Relaxed surfaces of SrMo2O7 (P-1)

Miller indices refer to the conventional cell with roughly a = 5.3 Å, b = 5.5 Å, c = 19.8 Å, alpha = 90.0°, beta = 86.7°, gamma = 94.0°. A slab's termination, or an adsorbate's site, needn't be the most stable one. Unless it was free, the lattice is the bulk crystal's, which may come from another functional.

A (001) slab (8 Mo, 28 O and 4 Sr atoms), relaxed in r2SCAN:
40
Lattice="5.3159 0 0 -0.2733 5.505 0 0 0 34.5694" pbc="T T F"
O 4.534 1.367 7.228
O 0.726 2.995 8.717
Mo 4.807 1.309 8.873
O 0.826 0.158 9.007
O 3.36 2.971 9.214
O 3.398 0.175 9.355
Mo 1.993 4.055 9.41
O 5.129 1.793 11.127
O 1.6 3.95 11.072
O 4.214 4.39 12.093
Mo 4.854 2.839 12.551
Sr 2.117 5.453 12.897
O 3.651 1.984 13.556
O 0.958 3.16 13.585
O 0.939 0.562 14.841
O 3.48 4.653 14.894
Sr 2.228 2.61 15.72
Mo 4.743 5.375 15.893
O 4.229 1.186 16.795
O 0.224 4.077 16.814
O 1.562 1.162 17.755
O 2.873 4.053 17.774
Mo 2.087 5.37 18.677
Sr 4.874 2.629 18.849
O 3.622 0.586 19.675
O 0.848 4.677 19.728
O 0.829 2.079 20.984
O 3.451 3.255 21.014
Sr 4.712 5.291 21.672
Mo 2.248 2.401 22.018
O 2.888 0.849 22.476
O 1.973 3.446 23.443
O 0.186 1.289 23.497
Mo 5.109 1.184 25.159
O 3.705 5.064 25.214
O 3.742 2.268 25.355
O 0.961 5.081 25.563
Mo 2.296 3.93 25.696
O 1.061 2.244 25.853
O 2.569 3.872 27.341

A (001) slab with H2O added as an adsorbate (2 H, 8 Mo, 29 O and 4 Sr atoms), relaxed in r2SCAN with the first 33 atoms held:
43
Lattice="5.3159 0 0 -0.2733 5.505 0 0 0 34.5694" pbc="T T F"
O 4.534 1.367 5.978
O 0.726 2.995 7.467
Mo 4.807 1.309 7.623
O 0.826 0.158 7.757
O 3.36 2.971 7.964
O 3.398 0.175 8.105
Mo 1.993 4.055 8.16
O 1.6 3.95 9.822
O 5.129 1.793 9.877
O 4.214 4.39 10.843
Mo 4.854 2.839 11.301
Sr 2.117 5.453 11.647
O 3.651 1.984 12.306
O 0.958 3.16 12.335
O 0.939 0.562 13.591
O 3.48 4.653 13.644
Sr 2.228 2.61 14.47
Mo 4.743 5.375 14.643
O 4.229 1.186 15.545
O 0.224 4.077 15.564
O 1.562 1.162 16.505
O 2.873 4.053 16.524
Mo 2.087 5.37 17.427
Sr 4.874 2.629 17.599
O 3.622 0.586 18.425
O 0.848 4.677 18.478
O 0.829 2.079 19.734
O 3.451 3.255 19.764
Sr 4.712 5.291 20.422
Mo 2.248 2.401 20.768
O 2.888 0.849 21.226
O 0.186 1.289 22.247
O 1.973 3.446 22.193
O 3.733 5.007 23.663
Mo 0.137 1.003 23.951
O 3.689 2.275 24.074
O 1.043 5.237 24.189
Mo 2.662 3.699 24.272
O 1.01 2.438 24.551
O 2.802 4.016 25.951
O 4.682 0.705 26.073
H 3.817 5.428 26.173
H 4.16 1.47 26.346

A (001) slab (8 Mo, 28 O and 4 Sr atoms), relaxed in r2SCAN with the first 33 atoms held:
40
Lattice="5.3159 0 0 -0.2733 5.505 0 0 0 34.5694" pbc="T T F"
O 4.534 1.367 5.978
O 0.726 2.995 7.467
Mo 4.807 1.309 7.623
O 0.826 0.158 7.757
O 3.36 2.971 7.964
O 3.398 0.175 8.105
Mo 1.993 4.055 8.16
O 1.6 3.95 9.822
O 5.129 1.793 9.877
O 4.214 4.39 10.843
Mo 4.854 2.839 11.301
Sr 2.117 5.453 11.647
O 3.651 1.984 12.306
O 0.958 3.16 12.335
O 0.939 0.562 13.591
O 3.48 4.653 13.644
Sr 2.228 2.61 14.47
Mo 4.743 5.375 14.643
O 4.229 1.186 15.545
O 0.224 4.077 15.564
O 1.562 1.162 16.505
O 2.873 4.053 16.524
Mo 2.087 5.37 17.427
Sr 4.874 2.629 17.599
O 3.622 0.586 18.425
O 0.848 4.677 18.478
O 0.829 2.079 19.734
O 3.451 3.255 19.764
Sr 4.712 5.291 20.422
Mo 2.248 2.401 20.768
O 2.888 0.849 21.226
O 0.186 1.289 22.247
O 1.973 3.446 22.193
Mo 0.008 1.007 23.927
O 3.575 5.179 23.972
O 3.663 2.376 24.212
O 0.876 5.215 24.249
Mo 2.521 3.719 24.448
O 0.923 2.402 24.59
O 2.528 3.918 26.104

A (001) slab with NH3 added as an adsorbate (3 H, 8 Mo, 1 N, 28 O and 4 Sr atoms), relaxed in r2SCAN with the first 33 atoms held:
44
Lattice="5.3159 0 0 -0.2733 5.505 0 0 0 34.5694" pbc="T T F"
O 4.534 1.367 5.978
O 0.726 2.995 7.467
Mo 4.807 1.309 7.623
O 0.826 0.158 7.757
O 3.36 2.971 7.964
O 3.398 0.175 8.105
Mo 1.993 4.055 8.16
O 1.6 3.95 9.822
O 5.129 1.793 9.877
O 4.214 4.39 10.843
Mo 4.854 2.839 11.301
Sr 2.117 5.453 11.647
O 3.651 1.984 12.306
O 0.958 3.16 12.335
O 0.939 0.562 13.591
O 3.48 4.653 13.644
Sr 2.228 2.61 14.47
Mo 4.743 5.375 14.643
O 4.229 1.186 15.545
O 0.224 4.077 15.564
O 1.562 1.162 16.505
O 2.873 4.053 16.524
Mo 2.087 5.37 17.427
Sr 4.874 2.629 17.599
O 3.622 0.586 18.425
O 0.848 4.677 18.478
O 0.829 2.079 19.734
O 3.451 3.255 19.764
Sr 4.712 5.291 20.422
Mo 2.248 2.401 20.768
O 2.888 0.849 21.226
O 0.186 1.289 22.247
O 1.973 3.446 22.193
O 3.66 5.035 23.687
Mo 4.876 1.045 23.849
O 3.613 2.237 24.027
O 0.96 5.151 24.233
Mo 2.073 3.795 24.359
O 0.947 2.405 24.563
O 2.693 3.951 25.952
N 4.812 0.699 26.127
H 3.941 5.399 26.325
H 0.431 0.521 26.472
H 4.441 1.522 26.589

A (001) slab (8 Mo, 28 O and 4 Sr atoms), relaxed in HSE06+D4 with the first 33 atoms held:
40
Lattice="5.3159 0 0 -0.2733 5.505 0 0 0 34.5694" pbc="T T F"
O 4.534 1.367 5.978
O 0.726 2.995 7.467
Mo 4.807 1.309 7.623
O 0.826 0.158 7.757
O 3.36 2.971 7.964
O 3.398 0.175 8.105
Mo 1.993 4.055 8.16
O 1.6 3.95 9.822
O 5.129 1.793 9.877
O 4.214 4.39 10.843
Mo 4.854 2.839 11.301
Sr 2.117 5.453 11.647
O 3.651 1.984 12.306
O 0.958 3.16 12.335
O 0.939 0.562 13.591
O 3.48 4.653 13.644
Sr 2.228 2.61 14.47
Mo 4.743 5.375 14.643
O 4.229 1.186 15.545
O 0.224 4.077 15.564
O 1.562 1.162 16.505
O 2.873 4.053 16.524
Mo 2.087 5.37 17.427
Sr 4.874 2.629 17.599
O 3.622 0.586 18.425
O 0.848 4.677 18.478
O 0.829 2.079 19.734
O 3.451 3.255 19.764
Sr 4.712 5.291 20.422
Mo 2.248 2.401 20.768
O 2.888 0.849 21.226
O 0.186 1.289 22.247
O 1.973 3.446 22.193
Mo 5.105 1.209 23.894
O 3.717 5.084 23.979
O 3.748 2.283 24.067
O 0.984 5.081 24.275
Mo 2.308 3.956 24.412
O 1.047 2.242 24.579
O 2.546 3.861 26.045

A (001) slab with H2O added as an adsorbate (2 H, 8 Mo, 29 O and 4 Sr atoms), relaxed in HSE06+D4 with the first 33 atoms held:
43
Lattice="5.3159 0 0 -0.2733 5.505 0 0 0 34.5694" pbc="T T F"
O 4.534 1.367 5.978
O 0.726 2.995 7.467
Mo 4.807 1.309 7.623
O 0.826 0.158 7.757
O 3.36 2.971 7.964
O 3.398 0.175 8.105
Mo 1.993 4.055 8.16
O 1.6 3.95 9.822
O 5.129 1.793 9.877
O 4.214 4.39 10.843
Mo 4.854 2.839 11.301
Sr 2.117 5.453 11.647
O 3.651 1.984 12.306
O 0.958 3.16 12.335
O 0.939 0.562 13.591
O 3.48 4.653 13.644
Sr 2.228 2.61 14.47
Mo 4.743 5.375 14.643
O 4.229 1.186 15.545
O 0.224 4.077 15.564
O 1.562 1.162 16.505
O 2.873 4.053 16.524
Mo 2.087 5.37 17.427
Sr 4.874 2.629 17.599
O 3.622 0.586 18.425
O 0.848 4.677 18.478
O 0.829 2.079 19.734
O 3.451 3.255 19.764
Sr 4.712 5.291 20.422
Mo 2.248 2.401 20.768
O 2.888 0.849 21.226
O 0.186 1.289 22.247
O 1.973 3.446 22.193
O 3.714 5.035 23.644
Mo 0.154 1.011 23.936
O 3.727 2.328 24.055
Mo 2.683 3.718 24.237
O 1.015 5.228 24.159
O 1.051 2.409 24.521
O 2.784 4.033 25.902
O 4.669 0.722 26.033
H 3.809 5.445 26.134
H 4.147 1.487 26.298

A (001) slab with NH3 added as an adsorbate (3 H, 8 Mo, 1 N, 28 O and 4 Sr atoms), relaxed in HSE06+D4 with the first 33 atoms held:
44
Lattice="5.3159 0 0 -0.2733 5.505 0 0 0 34.5694" pbc="T T F"
O 4.534 1.367 5.978
O 0.726 2.995 7.467
Mo 4.807 1.309 7.623
O 0.826 0.158 7.757
O 3.36 2.971 7.964
O 3.398 0.175 8.105
Mo 1.993 4.055 8.16
O 1.6 3.95 9.822
O 5.129 1.793 9.877
O 4.214 4.39 10.843
Mo 4.854 2.839 11.301
Sr 2.117 5.453 11.647
O 3.651 1.984 12.306
O 0.958 3.16 12.335
O 0.939 0.562 13.591
O 3.48 4.653 13.644
Sr 2.228 2.61 14.47
Mo 4.743 5.375 14.643
O 4.229 1.186 15.545
O 0.224 4.077 15.564
O 1.562 1.162 16.505
O 2.873 4.053 16.524
Mo 2.087 5.37 17.427
Sr 4.874 2.629 17.599
O 3.622 0.586 18.425
O 0.848 4.677 18.478
O 0.829 2.079 19.734
O 3.451 3.255 19.764
Sr 4.712 5.291 20.422
Mo 2.248 2.401 20.768
O 2.888 0.849 21.226
O 0.186 1.289 22.247
O 1.973 3.446 22.193
O 3.638 5.077 23.68
Mo 4.862 1.059 23.828
O 3.639 2.266 23.997
O 0.938 5.121 24.211
Mo 2.056 3.793 24.337
O 0.971 2.393 24.535
O 2.688 3.955 25.908
N 4.79 0.741 26.088
H 3.929 5.432 26.278
H 0.406 0.58 26.446
H 4.396 1.558 26.538
